Relaxed surfaces of WAlO4 (C2/m)

Miller indices refer to the conventional cell with roughly a = 9.1 Å, b = 5.7 Å, c = 4.5 Å, beta = 92.3°. A slab's termination, or an adsorbate's site, needn't be the most stable one. Unless it was free, the lattice is the bulk crystal's, which may come from another functional.

A (20-1) slab (16 Al, 64 O and 16 W atoms), relaxed in r2SCAN:
96
Lattice="6.9319 0 0 -2.2123 10.4207 0 0 0 27.5778" pbc="T T F"
O 0.581 1.986 7.261
O 2.941 7.196 7.261
O 2.196 4.393 7.466
O 4.556 9.604 7.466
W 0.395 0.629 8.625
O 3.277 2.29 8.633
W 1.478 3.021 8.624
O 4.49 4.97 8.633
W 2.755 5.839 8.625
O -1.295 7.5 8.633
W 3.838 8.232 8.624
O -0.082 10.18 8.633
O 5.459 1.347 8.703
O -0.294 3.951 8.702
O 0.887 6.558 8.703
O 2.066 9.161 8.702
Al 4.968 3.138 8.85
Al 0.395 8.349 8.85
Al 3.839 0.511 9.024
Al -0.733 5.721 9.024
O 2.032 4.468 10
O 4.392 9.678 10
O 0.866 1.857 10.133
O 3.225 7.068 10.133
O 4.877 3.18 10.643
O 0.305 8.39 10.643
O 3.736 0.557 10.831
O -0.837 5.767 10.831
Al 1.996 4.485 11.853
Al 4.356 9.695 11.853
O 1.391 0.031 12.031
O 6.05 1.107 12.022
O 2.585 2.666 12.032
O 0.276 3.665 12.022
O 3.751 5.241 12.031
O 1.477 6.317 12.022
O 4.944 7.876 12.032
O 2.636 8.876 12.022
Al 0.867 1.856 12.052
W 4.361 1.982 12.133
W 5.437 4.359 12.133
Al 3.227 7.067 12.052
W -0.211 7.192 12.133
W 0.865 9.569 12.133
O 3.707 0.57 13.421
O -0.866 5.781 13.421
O 4.916 3.162 13.613
O 0.344 8.372 13.613
O 2 4.483 13.788
O 4.36 9.693 13.788
O 0.851 1.864 13.981
O 3.21 7.074 13.981
W 0.196 0.452 15.269
Al 3.69 0.578 15.35
W 1.48 3.286 15.269
W 2.556 5.663 15.269
Al -0.882 5.788 15.35
W 3.839 8.496 15.269
O 5.44 1.327 15.38
O 3.166 2.403 15.37
O -0.291 3.979 15.38
O 4.332 4.979 15.37
O 0.867 6.538 15.38
O -1.406 7.613 15.37
O 2.068 9.189 15.38
O -0.24 10.189 15.37
Al 4.921 3.16 15.549
Al 0.349 8.37 15.549
O 0.822 1.877 16.571
O 3.182 7.087 16.571
O 2.04 4.465 16.759
O 4.4 9.675 16.759
O 3.692 0.577 17.268
O -0.88 5.787 17.268
O 4.885 3.176 17.401
O 0.313 8.387 17.401
Al 0.719 1.923 18.378
Al 3.079 7.133 18.378
Al 1.95 4.505 18.552
Al 4.31 9.716 18.552
O 6.031 1.086 18.699
O 0.28 3.693 18.699
O 1.459 6.296 18.699
O 2.639 8.904 18.699
O 1.281 0.144 18.769
W 4.163 1.805 18.777
O 2.427 2.675 18.769
W 5.439 4.623 18.777
O 3.64 5.354 18.769
W -0.409 7.016 18.777
O 4.787 7.885 18.769
W 0.867 9.833 18.777
O 4.722 3.25 19.935
O 0.15 8.46 19.935
O 3.976 0.448 20.14
O -0.596 5.658 20.14

A (31-1) slab (10 Al, 40 O and 10 W atoms), relaxed in r2SCAN:
60
Lattice="6.9319 0 0 0.5189 7.2968 0 0 0 26.7941" pbc="T T F"
O 7.051 3.814 7.367
O 5.814 1.585 7.517
O 3.512 3.154 7.644
Al 1.718 3.279 8.095
W 5.337 3.561 8.084
O 0.532 6.518 8.628
O 1.42 1.607 8.657
O 4.948 5.175 8.659
W 6.36 0.818 9.058
O 4.561 0.403 9.51
Al 2.787 0.974 9.643
O 1.734 4.176 9.585
O 5.745 2.862 9.679
O 2.953 6.602 9.979
Al 4.645 5.976 10.402
W 1.223 5.822 10.558
O 6.321 5.313 10.838
O 0.049 0.595 10.898
O 2.855 1.992 11.044
O 4.081 4.418 11.189
W 2.221 3.894 11.554
Al 5.727 3.829 11.816
O 0.487 3.065 11.909
O 4.589 6.925 12.045
O 5.208 2.123 12.389
O 1.73 5.622 12.422
Al 6.969 1.446 12.685
W 3.522 1.368 12.883
O 1.735 0.755 13.184
O 2.914 3.234 13.368
O 5.722 4.702 13.426
O 6.901 7.181 13.61
W 5.114 6.568 13.911
Al 1.667 6.49 14.109
O 6.906 2.314 14.372
O 3.429 5.813 14.405
O 4.047 1.011 14.749
O 1.218 4.871 14.885
Al 2.909 4.107 14.978
W 6.415 4.043 15.24
O 4.556 3.518 15.605
O 5.781 5.944 15.75
O 1.136 0.044 15.896
O 2.315 2.623 15.957
W 0.481 2.115 16.236
Al 3.991 1.96 16.392
O 5.683 1.334 16.815
O 2.892 5.074 17.115
O 6.902 3.76 17.209
Al 5.849 6.962 17.151
O 3.557 0.236 17.284
W 2.276 7.118 17.736
O 3.688 2.761 18.135
O 7.216 6.329 18.137
O 1.173 1.418 18.166
W 3.299 4.375 18.71
Al 6.919 4.657 18.699
O 5.124 4.782 19.15
O 2.822 6.352 19.277
O 1.585 4.123 19.427

A (11-1) slab (8 Al, 32 O and 8 W atoms), relaxed in r2SCAN:
48
Lattice="5.3794 0 0 2.1821 6.5795 0 0 0 27.4747" pbc="T T F"
O 2.219 0.96 7.324
O 4.83 1.589 7.649
W 3.042 2.464 8.008
O 1.63 3.673 8.052
O 4.251 4.157 8.128
Al 4.197 5.965 8.186
O 5.763 5.97 9.031
W 4.59 1.008 9.441
Al 5.839 4.131 9.368
O 2.96 6.333 9.372
O 2.92 2.048 9.842
O 5.716 2.371 10.088
O 1.842 4.242 10.734
O 4.6 4.533 10.882
Al 1.751 2.431 11.339
W 2.987 5.628 11.315
O 4.62 0.274 11.408
O 1.9 0.575 11.723
O 3.338 2.517 12.373
Al 3.461 0.671 12.811
O 6.009 2.815 12.758
W 4.411 4.043 12.798
O 2.79 5.122 13.197
O 5.569 5.427 13.381
O 4.877 0.743 14.093
O 2.276 1.047 14.278
W 6.035 2.127 14.677
O 4.437 3.354 14.717
Al 6.985 5.498 14.663
O 1.728 3.653 15.101
O 3.167 5.595 15.751
Al 3.315 3.739 16.136
O 5.826 5.895 16.067
W 2.079 0.541 16.16
O 5.846 1.637 16.592
O 3.225 1.928 16.741
O 4.73 3.799 17.387
O 2.147 4.122 17.633
W 5.856 5.161 18.033
Al 4.607 2.038 18.107
O 4.289 6.416 18.103
O 4.683 0.199 18.444
Al 0.869 0.204 19.289
O 0.815 2.013 19.347
O 3.436 2.497 19.422
W 2.025 3.706 19.466
O 5.616 4.58 19.826
O 2.848 5.209 20.151
